Relaxed crystal structures

NaOsF6 (R-3), relaxed in r2SCAN+rVV10:
{"group": "R-3", "cell": {"a": 5.074, "c": 14.836}, "sites": [["Os", "3a", 0, 0, 0], ["Na", "3b", 0, 0, 0.5], ["F", "18f", 0.3039, 0.3001, 0.0742]]}

BaOsCl6 (P-1), relaxed in r2SCAN+rVV10:
{"group": "P-1", "cell": {"a": 5.941, "b": 6.179, "c": 6.43, "alpha": 98.76, "beta": 103.41, "gamma": 109.02}, "sites": [["Ba", "1a", 0, 0, 0], ["Os", "1g", 0, 0.5, 0.5], ["Cl", "2i", 0.1867, 0.6494, 0.2467], ["Cl", "2i", 0.2202, 0.2491, 0.5162], ["Cl", "2i", 0.3374, 0.7863, 0.7886]]}

BaPtCl6 (P-1), no spin, relaxed in r2SCAN+rVV10:
{"group": "P-1", "cell": {"a": 6.087, "b": 6.186, "c": 6.405, "alpha": 97.97, "beta": 104.95, "gamma": 110.13}, "sites": [["Ba", "1a", 0, 0, 0], ["Pt", "1g", 0, 0.5, 0.5], ["Cl", "2i", 0.1896, 0.661, 0.2539], ["Cl", "2i", 0.2242, 0.261, 0.5231], ["Cl", "2i", 0.3304, 0.7899, 0.7955]]}

K2Os2O3F9 (R3), relaxed in r2SCAN+rVV10:
{"group": "R3", "cell": {"a": 7.294, "c": 14.608}, "sites": [["Os", "3a", 0, 0, 0], ["Os", "3a", 0, 0, 0.5064], ["K", "3a", 0, 0, 0.2541], ["K", "3a", 0, 0, 0.7566], ["F", "9b", 0.8314, 0.7666, 0.0759], ["F", "9b", 0.1726, 0.2298, 0.9221], ["O", "9b", 0.8288, 0.7686, 0.5593], ["F", "9b", 0.1596, 0.2185, 0.4142]]}

OsC2O2Cl2 (C2/c), relaxed in r2SCAN+rVV10:
{"group": "C2/c", "cell": {"a": 7.238, "b": 14.754, "c": 5.937, "beta": 127.55}, "sites": [["Os", "4e", 0, 0.9291, 0.25], ["Cl", "8f", 0.2336, 0.0538, 0.2547], ["C", "8f", 0.1915, 0.1595, 0.7717], ["O", "8f", 0.3125, 0.2148, 0.7925]]}

Os3C4O4Br8 (P-1), relaxed in r2SCAN+rVV10:
{"group": "P-1", "cell": {"a": 7.354, "b": 8.307, "c": 8.15, "alpha": 107.4, "beta": 102.75, "gamma": 63.41}, "sites": [["Os", "1a", 0, 0, 0], ["Os", "2i", 0.1868, 0.332, 0.3348], ["Br", "2i", 0.0419, 0.0918, 0.3254], ["Br", "2i", 0.1173, 0.2453, 0.0093], ["Br", "2i", 0.6471, 0.2258, 0.9977], ["Br", "2i", 0.1898, 0.4175, 0.6605], ["C", "2i", 0.2803, 0.5075, 0.3418], ["O", "2i", 0.3378, 0.6183, 0.3523], ["C", "2i", 0.4512, 0.1493, 0.3385], ["O", "2i", 0.6145, 0.0366, 0.3433]]}

Os3C4O4I8 (P-1), relaxed in r2SCAN+rVV10:
{"group": "P-1", "cell": {"a": 7.749, "b": 8.875, "c": 8.825, "alpha": 107.41, "beta": 103.32, "gamma": 61.57}, "sites": [["Os", "1a", 0, 0, 0], ["Os", "2i", 0.1891, 0.3298, 0.3328], ["I", "2i", 0.0597, 0.0808, 0.3244], ["I", "2i", 0.1182, 0.2459, 0.0106], ["I", "2i", 0.6319, 0.2424, 1.0089], ["I", "2i", 0.2025, 0.4106, 0.6556], ["C", "2i", 0.2682, 0.4995, 0.3394], ["O", "2i", 0.3183, 0.605, 0.3482], ["C", "2i", 0.4473, 0.1548, 0.3326], ["O", "2i", 0.6072, 0.0476, 0.334]]}

Os3C4O4Br8 (P1), relaxed in r2SCAN+rVV10:
{"group": "P1", "cell": {"a": 8.284, "b": 8.243, "c": 8.022, "alpha": 106.48, "beta": 107.7, "gamma": 108.24}, "sites": [["Os", "1a", 0, 0, 0], ["Os", "1a", 0.3835, 0.4727, 0.1366], ["Os", "1a", 0.8634, 0.6087, 0.5276], ["Br", "1a", 0.333, 0.1209, 0.0189], ["Br", "1a", 0.0538, 0.3376, 0.1144], ["Br", "1a", 0.7205, 0.5688, 0.1836], ["Br", "1a", 0.5162, 0.4949, 0.4872], ["Br", "1a", 0.9631, 0.6683, 0.8784], ["Br", "1a", 0.8943, 0.9551, 0.6488], ["Br", "1a", 0.6771, 0.9033, 0.953], ["Br", "1a", 0.1229, 0.0279, 0.3248], ["C", "1a", 0.4223, 0.7219, 0.2332], ["O", "1a", 0.4492, 0.8764, 0.2927], ["C", "1a", 0.2939, 0.4526, 0.8862], ["O", "1a", 0.2358, 0.4415, 0.7318], ["C", "1a", 0.1079, 0.6968, 0.5493], ["O", "1a", 0.2579, 0.7508, 0.5599], ["C", "1a", 0.8343, 0.363, 0.4522], ["O", "1a", 0.8147, 0.2107, 0.4066]]}

Os3C5O5Br7 (P1), relaxed in r2SCAN+rVV10:
{"group": "P1", "cell": {"a": 8.11, "b": 8.118, "c": 8.257, "alpha": 107.12, "beta": 107.44, "gamma": 107.93}, "sites": [["Os", "1a", 0, 0, 0], ["Os", "1a", 0.39, 0.4844, 0.1404], ["Os", "1a", 0.8688, 0.6163, 0.5271], ["Br", "1a", 0.3396, 0.1268, 0.0168], ["Br", "1a", 0.0498, 0.3455, 0.1065], ["Br", "1a", 0.7355, 0.5835, 0.1951], ["Br", "1a", 0.5093, 0.4886, 0.4746], ["Br", "1a", 0.9687, 0.6696, 0.866], ["Br", "1a", 0.8824, 0.9593, 0.6491], ["Br", "1a", 0.6695, 0.9027, 0.9571], ["C", "1a", 0.0866, 0.0219, 0.2416], ["O", "1a", 0.1409, 0.0342, 0.3921], ["C", "1a", 0.4205, 0.7351, 0.2364], ["O", "1a", 0.435, 0.8883, 0.2927], ["C", "1a", 0.3074, 0.4665, 0.8978], ["O", "1a", 0.2532, 0.454, 0.7473], ["C", "1a", 0.1196, 0.715, 0.5533], ["O", "1a", 0.272, 0.7733, 0.5633], ["C", "1a", 0.8499, 0.3693, 0.4488], ["O", "1a", 0.8391, 0.2172, 0.4016]]}

KOsO3F3 (R3), relaxed in r2SCAN+rVV10:
{"group": "R3", "cell": {"a": 7.232, "c": 7.487}, "sites": [["Os", "3a", 0, 0, 0], ["K", "3a", 0, 0, 0.5129], ["O", "9b", 0.1704, 0.235, 0.1014], ["F", "9b", 0.8362, 0.781, 0.8189]]}
